Relaxed structures from a DFT study of the reaction N-H* + InMe3 → N-InMe2* + CH4 (first ligand exchange) on α-cristobalite SiO2(101) with 4.9 NH2 per nm²

They can include metastable forms, forms that only their symmetry keeps from distorting, and reference structures, such as a clean host or a free molecule. Many lattices were held, and may come from another functional. Learned potentials proposed many of the starting structures, and made any amorphous part.

A slab (3 C, 33 H, 1 In, 8 N, 56 O and 32 Si atoms), relaxed in r2SCAN+rVV10 with the first 40 atoms held:
133
Lattice="12.8567 0 0 -2.0524 12.6918 0 0 0 25" pbc="T T F"
H 7.08 2.814 6
H 3.353 5.987 6
H -0.375 9.16 6
H 8.755 12.333 6
H 1.73 0.184 6.474
H 10.859 3.357 6.474
H 7.132 6.53 6.474
H 3.405 9.703 6.474
O 5.86 1.102 7.332
O 2.133 4.275 7.332
O 11.262 7.448 7.332
O 7.535 10.621 7.332
Si 6.589 2.542 7.355
Si 2.862 5.715 7.355
Si -0.866 8.888 7.355
Si 8.264 12.061 7.355
Si 2.254 0.294 7.843
O 9.266 0.518 7.774
Si 11.383 3.467 7.843
O 5.539 3.691 7.774
Si 7.656 6.64 7.843
O 1.812 6.864 7.774
Si 3.929 9.813 7.843
O 10.942 10.037 7.774
O 0 2.816 7.898
O 9.129 5.989 7.898
O 5.402 9.162 7.898
O 1.675 12.335 7.898
Si 5.232 0.017 8.345
O 2.383 1.84 8.29
Si 1.505 3.19 8.345
O 11.512 5.013 8.29
Si 10.634 6.363 8.345
O 7.785 8.186 8.29
Si 6.907 9.536 8.345
O 4.058 11.358 8.29
O 7.806 2.577 8.414
O 4.078 5.75 8.414
O 0.351 8.923 8.414
O 9.48 12.096 8.414
Si 9.105 1.721 8.85
O 10.41 2.674 8.868
Si 5.376 4.89 8.851
O 6.679 5.849 8.868
Si 1.649 8.065 8.852
O 2.954 9.021 8.868
Si 10.78 11.238 8.853
O -0.772 12.192 8.868
O 5.259 0.672 9.813
O 1.549 3.828 9.823
O 10.675 7.003 9.822
O 6.896 10.182 9.832
O 5.182 4.298 10.343
O 10.583 10.662 10.35
O 8.911 1.149 10.351
O 1.452 7.493 10.351
Si 4.673 0.43 11.288
O 0.199 2.158 11.327
Si 0.957 3.586 11.301
O 9.301 5.338 11.311
Si 10.083 6.753 11.298
O 5.591 8.492 11.35
Si 6.363 9.91 11.329
O 1.908 11.673 11.341
O -0.076 4.776 11.646
O 3.617 1.591 11.651
O 9.051 7.941 11.654
Si 9.51 1.337 11.845
Si 5.766 4.45 11.845
Si -1.684 10.827 11.85
O 5.318 11.062 11.802
Si 2.032 7.647 11.854
O -0.2 10.196 11.946
O 10.972 0.674 11.959
O 7.243 3.812 11.962
O 3.507 7 11.96
O 5.917 0.519 12.32
O 9.626 2.885 12.285
O 5.877 6.003 12.28
O 2.156 9.199 12.302
O -1.578 12.377 12.293
Si 12.493 1.07 12.389
O 2.164 3.626 12.377
Si 8.755 4.25 12.379
O 11.285 6.776 12.376
Si 5.03 7.375 12.382
O 7.591 9.958 12.371
Si 1.315 10.582 12.383
Si 3.45 2.732 12.801
Si -0.27 5.905 12.8
Si 8.886 9.076 12.806
Si 5.137 12.331 12.784
O 8.502 0.566 12.86
O 4.777 3.663 12.861
O 1.042 6.86 12.866
O 10.203 10.019 12.864
N 8.955 4.91 13.936
N -0.144 1.713 13.951
N 5.269 7.969 13.961
N 1.527 11.225 13.95
H -0.333 2.704 14.09
H 8.793 5.905 14.074
H 1.348 12.218 14.088
H 5.027 8.923 14.189
N 3.212 1.988 14.317
N -0.518 5.173 14.316
N 8.635 8.345 14.325
H 8.374 11.724 14.316
H 4.008 11.131 14.388
N 4.793 11.787 14.409
H 2.233 1.831 14.547
H 11.365 5.065 14.585
H 7.653 8.212 14.553
H 12.329 1.175 14.719
H 8.627 4.386 14.736
H 1.158 10.701 14.733
H 5.069 7.374 14.752
H 4.408 12.583 14.922
H 3.708 2.362 15.113
H 0.051 5.457 15.099
H 9.123 8.739 15.117
C 8.31 11.986 15.374
H 10.45 0.381 15.467
H 9.144 11.517 15.904
In 6.382 11.436 16.236
H 6.445 8.635 16.508
H 7.475 1.31 16.714
H 4.775 9.218 16.669
C 5.821 9.433 16.914
C 7.435 0.386 17.302
H 6.385 0.156 17.512
H 5.906 9.406 18.005
H 7.919 0.595 18.26

A slab (3 C, 33 H, 1 In, 8 N, 56 O and 32 Si atoms), relaxed in r2SCAN+rVV10 with the first 40 atoms held:
133
Lattice="12.8567 0 0 -2.0524 12.6918 0 0 0 25" pbc="T T F"
H 7.08 2.814 6
H 3.353 5.987 6
H -0.375 9.16 6
H 8.755 12.333 6
H 1.73 0.184 6.474
H 10.859 3.357 6.474
H 7.132 6.53 6.474
H 3.405 9.703 6.474
O 5.86 1.102 7.332
O 2.133 4.275 7.332
O 11.262 7.448 7.332
O 7.535 10.621 7.332
Si 6.589 2.542 7.355
Si 2.862 5.715 7.355
Si -0.866 8.888 7.355
Si 8.264 12.061 7.355
Si 2.254 0.294 7.843
O 9.266 0.518 7.774
Si 11.383 3.467 7.843
O 5.539 3.691 7.774
Si 7.656 6.64 7.843
O 1.812 6.864 7.774
Si 3.929 9.813 7.843
O 10.942 10.037 7.774
O 0 2.816 7.898
O 9.129 5.989 7.898
O 5.402 9.162 7.898
O 1.675 12.335 7.898
Si 5.232 0.017 8.345
O 2.383 1.84 8.29
Si 1.505 3.19 8.345
O 11.512 5.013 8.29
Si 10.634 6.363 8.345
O 7.785 8.186 8.29
Si 6.907 9.536 8.345
O 4.058 11.358 8.29
O 7.806 2.577 8.414
O 4.078 5.75 8.414
O 0.351 8.923 8.414
O 9.48 12.096 8.414
Si 9.105 1.72 8.848
Si 5.375 4.892 8.849
O 10.407 2.678 8.866
O 6.681 5.846 8.869
Si 1.65 8.066 8.851
O 2.957 9.016 8.869
Si 10.778 11.239 8.853
O -0.773 12.191 8.868
O 5.291 0.618 9.846
O 1.554 3.835 9.82
O 10.611 7.011 9.834
O 6.958 10.186 9.806
O 8.91 1.143 10.339
O 5.161 4.317 10.343
O 1.439 7.495 10.349
O 10.576 10.666 10.354
Si 4.707 0.386 11.334
O 0.188 2.152 11.29
Si 0.96 3.573 11.292
O 9.291 5.333 11.349
Si 10.064 6.754 11.33
O 5.593 8.518 11.313
Si 6.316 9.966 11.257
O 1.845 11.674 11.349
O -0.073 4.762 11.65
O 5.287 11.157 11.562
O 3.696 1.606 11.657
Si 9.482 1.288 11.844
Si 5.746 4.476 11.84
Si 2.023 7.655 11.85
O 9.029 7.915 11.805
O 7.217 3.819 11.937
O 3.505 7.016 11.938
Si -1.697 10.844 11.855
O 10.966 0.662 11.952
O -0.237 10.173 11.976
O 9.592 2.845 12.295
O 5.883 6.035 12.269
Si 5.025 7.407 12.346
O 2.127 9.199 12.313
O 7.537 10.041 12.318
O -1.581 12.392 12.297
Si 12.481 1.083 12.371
O 2.155 3.586 12.378
Si 8.732 4.209 12.371
O 11.294 6.773 12.375
Si 1.282 10.584 12.405
O 5.871 0.382 12.462
O 8.493 0.493 12.834
Si 3.466 2.73 12.806
Si -0.262 5.897 12.796
Si 8.81 9.177 12.805
Si 5.144 12.191 12.831
O 4.76 3.713 12.871
O 1.052 6.844 12.865
O 10.15 10.07 12.874
N -0.168 1.765 13.919
N 5.236 8.048 13.921
H -0.335 2.764 14.024
N 8.907 4.835 13.959
H 4.949 9.021 14.032
N 1.464 11.228 13.967
H 8.502 5.753 14.108
H 1.342 12.229 14.099
N 3.209 2.013 14.325
N -0.525 5.177 14.316
N 5.122 11.383 14.301
H 8.921 12.01 14.332
H 7.164 2.173 14.427
H 7.471 8.197 14.43
N 8.316 8.774 14.415
H 2.242 1.918 14.616
H 11.362 5.072 14.595
H 4.207 11.093 14.63
H 12.275 1.264 14.696
H 8.609 4.223 14.709
H 4.88 7.505 14.698
H 1.1 10.72 14.76
H 3.829 2.208 15.095
H 0.068 5.416 15.095
H 8.999 8.427 15.077
H 10.109 0.5 15.337
C 8.446 12.172 15.302
C 6.789 2.362 15.433
H 6.167 3.258 15.421
In 6.803 10.791 15.454
H 6.202 1.498 15.746
H 7.621 2.494 16.127
H 9.179 12.019 16.097
H 4.962 9.325 16.849
H 6.534 8.513 16.985
C 6.032 9.483 17.004
H 6.174 9.917 17.997

A slab (3 C, 33 H, 1 In, 8 N, 56 O and 32 Si atoms), relaxed in r2SCAN+rVV10 with the first 40 atoms held:
133
Lattice="12.8567 0 0 -2.0524 12.6918 0 0 0 25" pbc="T T F"
H 7.08 2.814 6
H 3.353 5.987 6
H -0.375 9.16 6
H 8.755 12.333 6
H 1.73 0.184 6.474
H 10.859 3.357 6.474
H 7.132 6.53 6.474
H 3.405 9.703 6.474
O 5.86 1.102 7.332
O 2.133 4.275 7.332
O 11.262 7.448 7.332
O 7.535 10.621 7.332
Si 6.589 2.542 7.355
Si 2.862 5.715 7.355
Si -0.866 8.888 7.355
Si 8.264 12.061 7.355
Si 2.254 0.295 7.843
O 9.267 0.518 7.774
Si 11.383 3.467 7.843
O 5.539 3.691 7.774
Si 7.656 6.64 7.843
O 1.812 6.864 7.774
Si 3.929 9.813 7.843
O 10.941 10.037 7.774
O 0 2.816 7.898
O 9.129 5.989 7.898
O 5.402 9.162 7.898
O 1.675 12.335 7.898
Si 5.232 0.017 8.345
O 2.383 1.84 8.29
Si 1.505 3.19 8.345
O 11.512 5.013 8.29
Si 10.634 6.363 8.345
O 7.785 8.186 8.29
Si 6.907 9.536 8.345
O 4.058 11.358 8.29
O 7.806 2.577 8.414
O 4.078 5.75 8.414
O 0.351 8.923 8.414
O 9.481 12.096 8.414
Si 9.102 1.72 8.848
Si 1.651 8.067 8.848
O 10.41 2.671 8.869
Si 5.378 4.893 8.852
O 6.684 5.845 8.867
O 2.954 9.021 8.866
Si 10.779 11.238 8.853
O -0.773 12.193 8.868
O 5.262 0.655 9.822
O 1.533 3.805 9.84
O 10.687 6.991 9.83
O 6.935 10.174 9.823
O 8.867 1.164 10.346
O 1.448 7.49 10.34
O 5.183 4.327 10.355
O 10.573 10.667 10.351
Si 4.674 0.413 11.301
O 0.181 2.113 11.33
Si 0.949 3.537 11.317
O 9.316 5.27 11.25
Si 10.056 6.716 11.284
O 5.54 8.495 11.288
Si 6.324 9.911 11.29
O 1.834 11.69 11.329
O 9.003 7.886 11.633
O 3.652 1.612 11.655
O -0.086 4.716 11.707
O 5.291 11.097 11.651
Si 9.458 1.286 11.845
Si 2.008 7.665 11.849
O 10.934 0.644 11.898
Si 5.728 4.506 11.868
Si -1.722 10.797 11.864
O 7.206 3.868 12.016
O 3.474 7.008 11.989
O -0.238 10.176 11.972
O 9.584 2.839 12.318
Si 8.741 4.218 12.344
O 5.846 6.054 12.311
O 2.13 9.217 12.287
O -1.628 12.342 12.348
O 5.885 0.443 12.367
Si 12.437 1.03 12.374
O 2.129 3.571 12.421
O 11.226 6.736 12.407
Si 4.994 7.436 12.389
O 7.535 9.917 12.361
Si 1.28 10.593 12.385
Si 3.457 2.726 12.822
Si -0.3 5.896 12.795
O 0.978 6.891 12.83
Si 8.823 9.03 12.781
O 10.147 9.967 12.846
Si 5.115 12.233 12.801
O 8.492 0.476 12.852
O 4.745 3.707 12.871
N 12.556 1.692 13.948
N 8.933 4.908 13.933
N 5.231 8.12 13.922
N 1.493 11.243 13.945
H 8.714 5.911 13.969
H 12.078 2.577 14.089
H 5.057 9.11 14.078
H 1.318 12.235 14.087
H 9.915 4.833 14.216
N 3.243 1.997 14.343
N -0.604 5.17 14.321
N 8.57 8.27 14.288
N 4.862 11.488 14.314
H 7.586 8.169 14.53
H 3.874 11.318 14.496
H 12.322 1.071 14.713
H 2.292 1.931 14.685
H 6.773 1.996 14.662
H 0.156 4.604 14.684
H 5.029 7.573 14.749
H 1.173 10.712 14.743
H 3.898 2.198 15.084
H 5.547 5.424 15.134
H -0.916 5.784 15.064
H 9.098 8.59 15.087
H 5.261 11.976 15.107
H 8.303 1.488 15.401
C 7.397 2.079 15.557
In 7.864 4.17 15.964
C 6.159 5.543 16.033
H 6.492 6.581 16.114
H 6.846 1.653 16.402
H 10.516 4.123 16.788
H 5.533 5.32 16.902
H 9.884 5.776 16.953
C 9.653 4.716 17.108
H 9.523 4.562 18.183

A slab (3 C, 33 H, 1 In, 8 N, 56 O and 32 Si atoms), relaxed in r2SCAN+rVV10 with the first 40 atoms held:
133
Lattice="12.8567 0 0 -2.0524 12.6918 0 0 0 25" pbc="T T F"
H 7.08 2.814 6
H 3.353 5.987 6
H -0.375 9.16 6
H 8.755 12.333 6
H 1.73 0.184 6.474
H 10.859 3.357 6.474
H 7.132 6.53 6.474
H 3.405 9.703 6.474
O 5.86 1.102 7.332
O 2.133 4.275 7.332
O 11.262 7.448 7.332
O 7.535 10.621 7.332
Si 6.589 2.542 7.355
Si 2.862 5.715 7.355
Si -0.866 8.888 7.355
Si 8.264 12.061 7.355
Si 2.254 0.295 7.843
O 9.267 0.518 7.774
Si 11.383 3.467 7.843
O 5.539 3.691 7.774
Si 7.656 6.64 7.843
O 1.812 6.864 7.774
Si 3.929 9.813 7.843
O 10.941 10.037 7.774
O 0 2.816 7.898
O 9.129 5.989 7.898
O 5.402 9.162 7.898
O 1.675 12.335 7.898
Si 5.232 0.017 8.345
O 2.383 1.84 8.29
Si 1.505 3.19 8.345
O 11.512 5.013 8.29
Si 10.634 6.363 8.345
O 7.785 8.186 8.29
Si 6.907 9.536 8.345
O 4.058 11.358 8.29
O 7.806 2.577 8.414
O 4.078 5.75 8.414
O 0.351 8.923 8.414
O 9.481 12.096 8.414
Si 9.102 1.72 8.848
Si 1.651 8.067 8.848
O 10.41 2.671 8.869
Si 5.378 4.893 8.853
O 6.684 5.845 8.867
O 2.954 9.021 8.866
Si 10.779 11.238 8.853
O -0.774 12.193 8.868
O 5.261 0.655 9.823
O 1.532 3.806 9.84
O 10.684 6.988 9.832
O 6.935 10.174 9.823
O 8.867 1.162 10.345
O 1.449 7.49 10.341
O 5.187 4.324 10.355
O 10.573 10.667 10.351
Si 4.673 0.414 11.301
O 0.177 2.115 11.328
Si 0.946 3.538 11.316
O 9.311 5.271 11.26
Si 10.052 6.716 11.286
O 5.538 8.496 11.289
Si 6.323 9.911 11.29
O 1.833 11.691 11.329
O 9.001 7.888 11.634
O 5.29 11.097 11.649
O 3.651 1.612 11.656
O -0.089 4.718 11.705
Si 9.458 1.284 11.843
Si 2.007 7.666 11.85
O 10.934 0.64 11.896
Si 5.728 4.505 11.87
Si -1.722 10.798 11.863
O 7.205 3.867 12.029
O 3.473 7.008 11.994
O -0.239 10.175 11.972
O 9.586 2.837 12.315
O 5.846 6.054 12.309
O 2.129 9.217 12.289
O -1.626 12.343 12.345
O 5.884 0.443 12.368
Si 12.436 1.029 12.372
O 2.125 3.571 12.42
Si 8.741 4.215 12.353
O 11.224 6.738 12.408
Si 4.994 7.435 12.39
O 7.533 9.919 12.362
Si 1.279 10.593 12.384
Si 3.453 2.728 12.821
Si -0.302 5.897 12.794
O 0.975 6.892 12.83
Si 8.823 9.033 12.781
O 10.146 9.971 12.846
Si 5.114 12.233 12.8
O 8.491 0.476 12.851
O 4.74 3.71 12.871
N 12.555 1.69 13.947
N 8.944 4.893 13.946
N 5.237 8.116 13.925
N 1.49 11.245 13.944
H 8.715 5.893 13.991
H 12.072 2.573 14.088
H 5.062 9.105 14.084
H 1.316 12.237 14.085
H 9.932 4.826 14.215
N 3.236 1.999 14.343
N -0.606 5.168 14.319
N 8.573 8.275 14.29
N 4.863 11.485 14.312
H 7.589 8.171 14.53
H 3.875 11.312 14.492
H 12.323 1.068 14.711
H 2.284 1.933 14.681
H 6.755 1.957 14.723
H 0.15 4.595 14.677
H 1.169 10.715 14.743
H 5.042 7.565 14.751
H 3.889 2.2 15.086
H 5.609 5.396 15.105
H -0.909 5.783 15.066
H 9.097 8.604 15.088
H 5.257 11.977 15.105
H 8.328 1.466 15.375
C 7.424 2.043 15.584
In 7.896 4.134 15.984
C 6.202 5.521 16.016
H 6.542 6.557 16.088
H 6.925 1.604 16.455
H 10.537 4.002 16.821
H 5.555 5.317 16.874
H 9.963 5.672 17.008
C 9.693 4.62 17.143
H 9.548 4.452 18.214

A slab (3 C, 33 H, 1 In, 8 N, 56 O and 32 Si atoms), relaxed in r2SCAN+rVV10 with the first 40 atoms held:
133
Lattice="12.8567 0 0 -2.0524 12.6918 0 0 0 25" pbc="T T F"
H 7.08 2.814 6
H 3.353 5.987 6
H -0.375 9.16 6
H 8.755 12.333 6
H 1.73 0.184 6.474
H 10.859 3.357 6.474
H 7.132 6.53 6.474
H 3.405 9.703 6.474
O 5.86 1.102 7.332
O 2.133 4.275 7.332
O 11.262 7.448 7.332
O 7.535 10.621 7.332
Si 6.589 2.542 7.355
Si 2.862 5.715 7.355
Si -0.866 8.888 7.355
Si 8.264 12.061 7.355
Si 2.254 0.295 7.843
O 9.267 0.518 7.774
Si 11.383 3.467 7.843
O 5.539 3.691 7.774
Si 7.656 6.64 7.843
O 1.812 6.864 7.774
Si 3.929 9.813 7.843
O 10.941 10.037 7.774
O 0 2.816 7.898
O 9.129 5.989 7.898
O 5.402 9.162 7.898
O 1.675 12.335 7.898
Si 5.232 0.017 8.345
O 2.383 1.84 8.29
Si 1.505 3.19 8.345
O 11.512 5.013 8.29
Si 10.634 6.363 8.345
O 7.785 8.186 8.29
Si 6.907 9.536 8.345
O 4.058 11.358 8.29
O 7.806 2.577 8.414
O 4.078 5.75 8.414
O 0.351 8.923 8.414
O 9.481 12.096 8.414
Si 9.104 1.722 8.842
Si 1.649 8.067 8.845
O 10.41 2.673 8.869
Si 5.378 4.893 8.852
O 6.684 5.845 8.868
O 2.956 9.016 8.866
Si 10.779 11.238 8.854
O -0.774 12.193 8.867
O 5.269 0.645 9.833
O 1.53 3.802 9.841
O 10.693 6.988 9.831
O 6.936 10.158 9.834
O 8.872 1.156 10.333
O 1.42 7.484 10.33
O 5.185 4.325 10.353
O 10.573 10.667 10.352
O 9.343 5.247 11.25
Si 4.668 0.35 11.303
O 0.186 2.087 11.318
Si 0.956 3.511 11.318
Si 10.078 6.695 11.287
O 5.578 8.428 11.273
Si 6.347 9.852 11.302
O 1.862 11.611 11.257
O 3.637 1.531 11.694
O -0.081 4.681 11.727
O 9.018 7.853 11.651
O 5.308 11.012 11.72
Si 9.466 1.27 11.828
Si 2.015 7.636 11.825
O 10.939 0.619 11.887
Si 5.738 4.467 11.866
O 3.477 6.957 11.9
O -0.221 10.172 11.95
Si -1.706 10.784 11.86
O 7.225 3.845 11.993
O 9.602 2.819 12.314
Si 8.756 4.195 12.337
O 5.85 6.01 12.345
O 2.174 9.182 12.269
O 5.869 0.377 12.394
Si 12.44 1.01 12.369
O 2.147 3.535 12.408
O 11.251 6.72 12.406
Si 4.979 7.378 12.357
O 7.548 9.869 12.385
Si 1.301 10.55 12.367
O -1.619 12.325 12.358
O 8.478 0.467 12.812
Si 3.46 2.68 12.833
Si -0.281 5.874 12.803
O 1.004 6.859 12.822
Si 8.854 9 12.795
O 10.17 9.943 12.841
Si 5.116 12.197 12.807
O 4.767 3.64 12.853
N 12.551 1.679 13.939
N 8.929 4.875 13.933
N 5.11 8.08 13.906
H 8.698 5.875 13.973
N 1.419 11.134 13.955
H 12.047 2.548 14.088
H 4.577 8.931 14.058
H 1.07 12.07 14.138
H 9.91 4.81 14.226
N -0.591 5.163 14.334
N 8.607 8.262 14.313
N 4.832 11.487 14.339
N 3.23 2.029 14.379
H 2.349 11.056 14.356
H 6.613 2.039 14.535
H 7.637 8.198 14.605
H 12.357 1.051 14.71
H 2.286 1.962 14.734
H 0.152 4.569 14.685
H 5.005 7.46 14.701
H 5.583 10.884 14.66
H 3.914 2.169 15.106
H 5.534 5.406 15.115
H -0.857 5.797 15.08
H 9.201 8.518 15.089
H 4.641 12.166 15.07
H 8.047 1.388 15.359
C 7.19 2.056 15.464
In 7.813 4.098 15.928
C 6.174 5.549 15.99
H 6.549 6.576 16.007
H 6.557 1.689 16.28
H 10.447 3.875 16.753
H 5.565 5.398 16.886
C 9.606 4.468 17.126
H 9.883 5.526 17.083
H 9.457 4.209 18.178

A slab (3 C, 33 H, 1 In, 8 N, 56 O and 32 Si atoms), relaxed in r2SCAN+rVV10 with the first 40 atoms held:
133
Lattice="12.8567 0 0 -2.0524 12.6918 0 0 0 25" pbc="T T F"
H 7.08 2.814 6
H 3.353 5.987 6
H -0.375 9.16 6
H 8.755 12.333 6
H 1.73 0.184 6.474
H 10.859 3.357 6.474
H 7.132 6.53 6.474
H 3.405 9.703 6.474
O 5.86 1.102 7.332
O 2.133 4.275 7.332
O 11.262 7.448 7.332
O 7.535 10.621 7.332
Si 6.589 2.542 7.355
Si 2.862 5.715 7.355
Si -0.866 8.888 7.355
Si 8.264 12.061 7.355
Si 2.254 0.294 7.843
O 9.266 0.518 7.774
Si 11.383 3.467 7.843
O 5.539 3.691 7.774
Si 7.656 6.64 7.843
O 1.812 6.864 7.774
Si 3.929 9.813 7.843
O 10.942 10.037 7.774
O 0 2.816 7.898
O 9.129 5.989 7.898
O 5.402 9.162 7.898
O 1.675 12.335 7.898
Si 5.232 0.017 8.345
O 2.383 1.84 8.29
Si 1.505 3.19 8.345
O 11.512 5.013 8.29
Si 10.634 6.363 8.345
O 7.785 8.186 8.29
Si 6.907 9.536 8.345
O 4.058 11.358 8.29
O 7.806 2.577 8.414
O 4.078 5.75 8.414
O 0.351 8.923 8.414
O 9.48 12.096 8.414
Si 5.378 4.895 8.847
Si 10.776 11.237 8.849
Si 9.106 1.719 8.856
O 10.41 2.675 8.868
O 6.682 5.848 8.867
Si 1.649 8.066 8.851
O 2.954 9.02 8.868
O -0.773 12.189 8.868
O 5.241 0.639 9.838
O 1.567 3.817 9.83
O 10.661 7.005 9.821
O 6.943 10.166 9.828
O 5.175 4.324 10.341
O 1.442 7.492 10.347
O 10.541 10.654 10.335
O 8.928 1.156 10.363
Si 4.655 0.383 11.318
O 0.217 2.104 11.281
Si 0.94 3.55 11.287
O 9.271 5.362 11.326
Si 10.045 6.782 11.289
O 5.537 8.539 11.338
Si 6.336 9.945 11.303
O 1.837 11.65 11.344
O -0.122 4.728 11.601
O 9.029 7.981 11.637
O 5.328 11.162 11.635
O 3.629 1.569 11.716
Si 5.73 4.515 11.848
Si -1.72 10.817 11.83
Si 9.463 1.343 11.881
Si 2.006 7.632 11.858
O -0.254 10.15 11.904
O 7.198 3.86 11.993
O 3.484 7 11.973
O 10.94 0.714 12.064
O -1.58 12.373 12.245
O 9.563 2.899 12.311
O 5.861 6.067 12.28
O 2.103 9.177 12.331
O 5.85 0.428 12.404
Si 12.486 1.063 12.38
O 2.102 3.605 12.416
Si 8.715 4.277 12.395
O 11.264 6.809 12.359
Si 4.995 7.433 12.392
O 7.527 9.966 12.396
Si 1.246 10.551 12.384
Si -0.319 5.883 12.719
Si 3.427 2.75 12.808
O 4.705 3.746 12.833
O 1.012 6.792 12.827
Si 8.837 9.1 12.805
Si 5.117 12.267 12.809
O 8.463 0.552 12.88
O 10.149 10.053 12.862
N -0.201 1.776 13.929
N 8.948 4.951 13.947
N 5.192 8.077 13.958
N 1.368 11.193 13.963
H 8.726 5.938 14.075
H 4.993 9.067 14.09
H 0.876 12.069 14.111
N -0.686 5.143 14.245
H 0.757 1.78 14.279
N 3.137 2.044 14.342
H -0.357 4.174 14.286
H 11.148 5.089 14.343
N 8.599 8.353 14.314
N 4.861 11.521 14.316
H 7.634 8.261 14.612
H 3.895 11.435 14.614
H 3.87 1.418 14.66
H 12.043 1.421 14.652
H 4.835 7.546 14.741
H 1.11 10.543 14.702
H 8.642 4.425 14.755
H -0.33 8.533 14.879
H 2.952 2.714 15.084
H 9.212 8.574 15.085
H 5.479 11.707 15.09
H 2.419 4.935 15.211
H 1.415 8.38 15.168
C 0.427 8.251 15.619
C 1.976 4.893 16.213
In 0.178 6.153 16.217
H 1.702 3.859 16.447
H 0.334 8.918 16.482
H 2.733 5.213 16.934
H 10.417 6.074 17.093
H 11.181 4.518 17.467
C 11.33 5.602 17.47
H 11.463 5.917 18.508

A slab (24 H, 8 N, 56 O and 32 Si atoms), relaxed in r2SCAN+rVV10 with the first 40 atoms held:
120
Lattice="12.8567 0 0 -2.0524 12.6918 0 0 0 25" pbc="T T F"
H 7.08 2.814 6
H 3.353 5.987 6
H -0.375 9.16 6
H 8.755 12.333 6
H 1.73 0.184 6.474
H 10.859 3.357 6.474
H 7.132 6.53 6.474
H 3.405 9.703 6.474
O 5.86 1.102 7.332
O 2.133 4.275 7.332
O 11.262 7.448 7.332
O 7.535 10.621 7.332
Si 6.589 2.542 7.355
Si 2.862 5.715 7.355
Si -0.866 8.888 7.355
Si 8.264 12.061 7.355
Si 2.254 0.294 7.843
O 9.266 0.518 7.774
Si 11.383 3.467 7.843
O 5.539 3.691 7.774
Si 7.656 6.64 7.843
O 1.812 6.864 7.774
Si 3.929 9.813 7.843
O 10.942 10.037 7.774
O 0 2.816 7.898
O 9.129 5.989 7.898
O 5.402 9.162 7.898
O 1.675 12.335 7.898
Si 5.232 0.017 8.345
O 2.383 1.84 8.29
Si 1.505 3.19 8.345
O 11.512 5.013 8.29
Si 10.634 6.363 8.345
O 7.785 8.186 8.29
Si 6.907 9.536 8.345
O 4.058 11.358 8.29
O 7.806 2.577 8.414
O 4.078 5.75 8.414
O 0.351 8.923 8.414
O 9.48 12.096 8.414
Si 9.104 1.719 8.853
O 10.409 2.672 8.868
Si 5.376 4.893 8.852
O 6.682 5.846 8.868
Si 1.65 8.066 8.852
O 2.955 9.019 8.868
Si 10.779 11.239 8.852
O -0.773 12.192 8.868
O 5.265 0.658 9.823
O 1.538 3.83 9.823
O 10.669 7.001 9.824
O 6.942 10.175 9.824
O 8.897 1.153 10.354
O 5.17 4.327 10.353
O 1.446 7.501 10.354
O 10.575 10.674 10.354
Si 4.663 0.428 11.296
O 0.156 2.181 11.328
Si 0.933 3.601 11.295
O 9.285 5.353 11.329
Si 10.063 6.771 11.296
O 5.56 8.522 11.326
Si 6.337 9.941 11.296
O 1.836 11.698 11.328
O 3.635 1.625 11.639
O -0.091 4.802 11.636
O 9.04 7.974 11.632
O 5.311 11.141 11.637
Si 9.462 1.327 11.861
Si 5.735 4.499 11.86
Si 2.009 7.675 11.861
Si -1.718 10.848 11.861
O 10.935 0.683 11.985
O 7.209 3.855 11.986
O 3.483 7.03 11.988
O -0.243 10.207 11.989
O 9.573 2.881 12.302
O 5.847 6.052 12.302
O 2.121 9.228 12.302
O -1.609 12.402 12.301
O 5.865 0.455 12.375
Si 12.456 1.091 12.389
O 2.134 3.629 12.375
Si 8.729 4.262 12.39
O 11.261 6.798 12.38
Si 5.005 7.434 12.389
O 7.535 9.967 12.381
Si 1.279 10.611 12.39
Si 3.435 2.754 12.792
Si -0.291 5.927 12.792
Si 8.841 9.096 12.791
Si 5.113 12.269 12.79
O 8.47 0.538 12.872
O 4.742 3.712 12.872
O 1.015 6.886 12.872
O 10.146 10.058 12.871
N -0.183 1.752 13.949
N 5.225 8.095 13.948
N 8.947 4.921 13.95
N 1.502 11.27 13.95
H -0.368 2.746 14.072
H 8.762 5.915 14.075
H 5.05 9.091 14.072
H 1.322 12.265 14.075
N 3.175 2.009 14.305
N -0.547 5.181 14.305
N 8.591 8.344 14.302
N 4.86 11.519 14.302
H 2.194 1.893 14.545
H 3.879 11.403 14.543
H 11.331 5.075 14.56
H 7.613 8.246 14.562
H 12.306 1.234 14.736
H 8.581 4.402 14.738
H 4.858 7.582 14.737
H 1.135 10.754 14.738
H 3.705 2.338 15.098
H 0.009 5.476 15.093
H 9.151 8.642 15.086
H 5.39 11.853 15.093
